Relaxed structures from a DFT study of an S vacancy near the interface of amorphous SiO2 on monolayer MoS2

They can include metastable forms and reference structures, such as a clean host or a free molecule. Learned potentials proposed many of the starting structures, and made any amorphous part.

A periodic cell (H16Mo32O172S63Si82, charge -2, net moment 2 μB), relaxed in HSE06+D3(BJ):
365
Lattice="12.6898 10.9897 0 -12.6898 10.9897 0 0 0 22.2049" pbc="T T T"
S -0.742 2.858 1.476
S 2.432 2.867 1.483
S -5.5 5.608 1.491
S -2.318 5.613 1.493
S 0.843 5.617 1.492
S 4.011 5.61 1.497
S 8.78 8.341 1.501
S -7.076 8.363 1.492
S -3.894 8.389 1.506
S -0.753 8.372 1.527
S 2.416 8.377 1.535
S 5.591 8.358 1.497
S -11.848 11.094 1.485
S -8.668 11.107 1.486
S -5.476 11.122 1.512
S 3.98 11.122 1.508
S 7.171 11.102 1.481
S 10.357 11.085 1.476
S 8.772 13.846 1.475
S -7.064 13.859 1.5
S 2.338 13.861 1.549
S 5.579 13.855 1.49
S -5.489 16.585 1.524
S 3.998 16.587 1.509
S -0.755 19.31 1.517
S 2.429 19.326 1.527
S -2.285 11.174 1.557
S 0.797 11.179 1.558
S -3.832 13.86 1.551
S -2.28 16.522 1.573
S 0.802 16.529 1.554
Mo 0.844 1.941 3.014
Mo -3.907 4.684 3.016
Mo -0.742 4.688 3.019
Mo 2.424 4.692 3.029
Mo -5.483 7.445 3.021
Mo -2.332 7.436 3.042
Mo 0.831 7.434 3.048
Mo 4.006 7.436 3.036
Mo 7.186 7.444 3.033
Mo -10.257 10.194 3.027
Mo -7.081 10.201 3.028
Mo 5.586 10.201 3.025
Mo 8.761 10.181 3.016
Mo -8.671 12.941 3.019
Mo 7.183 12.937 3.015
Mo 10.358 12.926 3.01
Mo 4.003 12.951 3.046
Mo -7.098 15.686 3.04
Mo 5.605 15.684 3.028
Mo 4.03 18.427 3.033
Mo -0.746 21.168 3.022
Mo -3.911 10.194 3.062
Mo -0.739 10.187 3.081
Mo 2.414 10.205 3.067
Mo -5.492 12.947 3.056
Mo -3.917 15.679 3.084
Mo 2.429 15.688 3.077
Mo -2.337 18.425 3.06
Mo 0.84 18.418 3.062
Mo -2.328 12.948 3.158
Mo 0.84 12.94 3.166
Mo -0.73 15.683 3.175
S -0.744 2.856 4.536
S -7.069 8.358 4.546
S 5.596 8.361 4.548
S 10.346 11.09 4.535
S 2.426 2.854 4.556
S -5.487 5.607 4.554
S -2.33 5.59 4.558
S 0.834 5.594 4.572
S 4.003 5.607 4.572
S -3.92 8.346 4.574
S -0.75 8.332 4.596
S 2.423 8.352 4.581
S 8.757 8.368 4.571
S -11.85 11.105 4.558
S -8.675 11.12 4.554
S -5.508 11.111 4.579
S -2.333 11.075 4.616
S 0.845 11.082 4.646
S 4.013 11.126 4.571
S 7.181 11.111 4.554
S 8.778 13.841 4.55
S -7.1 13.853 4.574
S -3.943 13.861 4.64
S 2.46 13.867 4.635
S 5.611 13.855 4.565
S -5.524 16.612 4.585
S -2.35 16.621 4.634
S 0.875 16.622 4.646
S 4.041 16.608 4.581
S -0.746 19.355 4.579
S 2.442 19.354 4.57
S -0.739 13.853 4.667
H -1.776 12.025 6.503
H -7.76 8.958 6.62
H 4.985 8.97 6.601
H -1.807 17.395 6.73
H -1.002 6.608 7.036
O -1.626 1.414 7.099
O -8.093 9.53 7.32
O 4.641 9.515 7.318
H 10.862 11.516 7.397
O -1.69 12.245 7.436
O -1.736 3.968 7.696
H -2.522 8.201 7.681
O -3.082 8.992 7.679
O -1.766 14.945 7.708
O -1.738 17.592 7.678
H -2.449 19.306 7.741
O -1.635 6.631 7.758
O 9.705 9.124 7.802
O 0.608 2.722 7.912
O 0.595 13.699 7.891
Si -1.023 2.564 8.036
O -5.522 9.85 7.994
O 7.201 9.863 8.032
Si -1.037 13.551 8.07
Si -7.064 10.098 8.411
Si 5.644 10.088 8.427
Si -1.863 5.28 8.634
Si -1.895 16.272 8.618
Si -4.3 9.062 8.711
O 5.263 11.637 8.694
O -7.427 11.655 8.668
Si 8.413 9.071 8.76
O -9.609 13.145 8.867
O 3.086 13.153 8.856
Si 1.526 2.336 9.197
O -3.352 5.365 9.249
O -4.757 7.584 9.206
O 7.996 7.558 9.15
Si 1.525 13.348 9.176
O -3.365 16.288 9.303
O -6.065 5.372 9.524
Si -8.146 12.816 9.499
Si 4.537 12.813 9.502
O -7.199 14.112 9.469
O 5.498 14.101 9.471
O -6.082 16.385 9.52
O -1.307 2.225 9.617
O -1.256 13.315 9.688
O -0.704 16.255 9.713
O 0.914 0.916 9.761
O -0.713 5.157 9.766
Si -4.669 6.12 9.828
O -7.223 9.333 9.822
O 5.476 9.296 9.823
O 0.934 11.943 9.788
Si -4.666 17.098 9.825
O -3.923 9.856 10.066
O 8.725 9.815 10.161
O 1.28 3.47 10.349
O 4.045 5.114 10.29
O 1.291 14.522 10.292
Si -7.163 15.484 10.305
Si 5.533 15.472 10.309
O 4.053 16.096 10.295
O 11.187 10.742 10.431
O 1.663 17.092 10.438
Si -0.555 1.061 10.453
O 1.647 6.056 10.452
O -1.482 10.794 10.455
Si -0.537 12.1 10.475
Si 0.565 15.923 10.644
Si 0.565 4.88 10.697
O 3.701 7.623 10.745
O 3.745 18.605 10.752
Si -2.999 10.725 11.016
Si 3.129 6.176 11.069
Si -8.148 8.949 11.055
Si 4.533 8.937 11.053
Si 9.692 10.691 11.065
O -3.6 12.238 11.128
O -8.306 12.495 11.079
O 4.379 12.505 11.085
Si 3.141 17.169 11.065
O 9.113 12.214 11.159
O -9.248 10.101 11.335
O 3.454 10.107 11.328
O -4.578 6.044 11.447
O -4.604 17.064 11.448
O -6.837 15.337 11.893
O 5.86 15.327 11.899
O -0.254 1.459 11.995
O -2.135 5.98 12.018
O -0.224 12.472 12.026
O -2.156 16.987 11.999
Si -8.959 11.475 12.135
Si 3.745 11.474 12.14
O -3.523 3.65 12.217
O -3.546 14.659 12.208
O 0.161 16.008 12.233
O 0.173 4.994 12.284
O -7.178 8.79 12.348
O 5.497 8.762 12.349
Si -3.537 5.272 12.392
O -5.699 13.135 12.448
Si -4.079 13.139 12.38
O 6.997 13.127 12.446
Si 8.617 13.127 12.399
Si -3.556 16.281 12.382
O -3.004 10.09 12.519
O 0.75 10.066 12.54
O 0.744 21.055 12.525
O 9.736 10.087 12.574
O 3.096 5.937 12.681
O -10.333 12.12 12.675
O 2.379 12.108 12.703
O 3.089 16.922 12.677
O -0.17 7.61 12.772
O -0.19 18.611 12.756
Si -0.805 6.133 12.911
Si -11.859 11.648 12.886
Si 0.846 11.65 12.904
Si -0.818 17.129 12.881
Si -6.622 14.29 13.093
Si 6.071 14.279 13.098
O -7.927 11.084 13.324
O 4.789 11.071 13.318
Si 0.692 8.765 13.486
Si -6.901 9.846 13.543
Si 5.799 9.822 13.537
O 7.316 10.338 13.542
Si 0.681 19.753 13.473
O -5.392 10.375 13.565
O 2.196 8.194 13.725
O -3.596 12.327 13.717
O 9.083 12.32 13.744
O -8.012 13.772 13.747
O 4.68 13.762 13.749
O 2.183 19.179 13.713
Si -3.828 10.709 13.776
Si 8.866 10.701 13.806
O -3.8 5.58 13.944
O -3.809 16.587 13.937
Si 2.774 6.716 14.058
Si 2.766 17.703 14.052
O 0.423 0.876 14.423
O 0.446 11.86 14.444
O -5.805 14.911 14.355
O 6.895 14.888 14.363
O -1.267 16.965 14.433
O -1.264 5.984 14.459
O 4.15 6.826 14.914
O -7.168 9.105 14.939
O 5.543 9.088 14.939
O 0.066 9.277 14.903
O 4.149 17.821 14.898
O 0.056 20.272 14.888
O 1.623 5.982 14.955
O 1.624 16.978 14.965
Si -2.762 6.038 15.087
Si -2.759 17.031 15.072
O -3.313 10.077 15.153
O 9.361 10.087 15.194
O 2.842 3.819 15.277
Si -8.59 13.834 15.262
Si 4.094 13.832 15.263
O 2.847 14.82 15.276
O -3.332 7.477 15.537
O -3.316 18.472 15.532
Si 0.299 10.73 15.588
Si 0.291 21.725 15.571
Si -7.864 7.96 15.828
Si 4.834 7.958 15.839
O -9.06 12.386 15.784
O 3.61 12.388 15.782
Si 1.832 4.8 16.045
Si -5.892 14.674 15.954
Si 6.794 14.658 15.964
Si 1.839 15.795 16.055
O -2.734 5.008 16.325
Si -3.43 8.912 16.259
Si 9.262 8.902 16.28
O -7.46 14.424 16.267
O 5.227 14.416 16.265
O -2.735 16 16.311
O -11.016 10.707 16.392
O 1.672 10.698 16.426
O 7.617 13.333 16.431
O -5.056 13.353 16.408
O 0.538 3.923 16.518
O -0.89 11.212 16.522
O 11.805 11.212 16.521
O 0.544 14.92 16.524
O -9.015 8.667 16.714
O 3.686 8.68 16.716
O -5.281 4.905 16.815
O -5.283 15.909 16.81
O -6.742 7.391 16.864
O 5.945 7.386 16.886
Si -9.989 11.804 16.968
Si 2.698 11.811 16.982
O -4.828 9.138 17.072
O 7.869 9.113 17.099
O -2.169 8.947 17.244
O -2.159 19.929 17.255
O 2.469 5.413 17.404
O 2.478 16.409 17.415
Si -3.807 4.902 17.532
Si -3.805 15.905 17.521
O -3.057 12.106 17.582
O 9.642 12.107 17.584
O 1.9 2.003 17.702
O 1.885 12.992 17.709
Si -4.293 13.095 17.827
Si 8.394 13.079 17.842
Si 0.643 3.018 17.886
Si -6.003 8.392 17.928
Si -1.506 11.819 17.874
Si 11.188 11.814 17.877
Si 0.638 14.014 17.893
Si 6.685 8.383 17.956
O -9.059 11.024 18.025
O 3.651 11.038 18.024
Si -8.831 9.424 18.134
Si 3.864 9.437 18.138
O -0.689 2.184 18.232
O -0.702 13.182 18.227
O -3.689 3.514 18.341
O -3.694 14.518 18.334
O -3.5 6.131 18.496
O -7.238 9.295 18.521
O 5.451 9.29 18.539
O -3.495 17.139 18.48
O -0.018 8.511 18.697
Si -1.532 9.087 18.722
O -0.015 19.5 18.71
Si -1.53 20.073 18.734
H -5.839 11.775 18.811
H 6.697 11.91 18.771
Si 2.117 5.238 18.995
O -1.427 10.686 19.036
O 11.27 10.684 19.04
O 7.41 12.512 18.981
O -5.309 12.558 18.957
Si 2.118 16.225 18.998
O 1.022 4.029 19.088
O -9.957 8.812 19.106
O 2.726 8.835 19.102
O 1.002 15.034 19.091
O -5.263 7.802 19.231
O 7.421 7.787 19.26
O 1.496 6.589 19.576
Si 1.307 8.191 19.595
O 1.48 17.567 19.602
Si 1.308 19.17 19.606
Si -3.797 7.221 19.654
O -2.578 8.3 19.685
O 3.494 15.841 19.746
Si -3.793 18.203 19.663
O -2.58 19.292 19.696
H 3.854 4.062 19.799
O 3.447 4.925 19.85
H 3.515 15.817 20.704
O 0.938 8.775 21.037
O 0.954 19.774 21.046
O -3.85 6.571 21.111
O -3.819 17.527 21.107
H -4.648 6.187 21.482
H -4.609 17.147 21.5
H 1.566 8.699 21.766
H 1.573 19.661 21.778
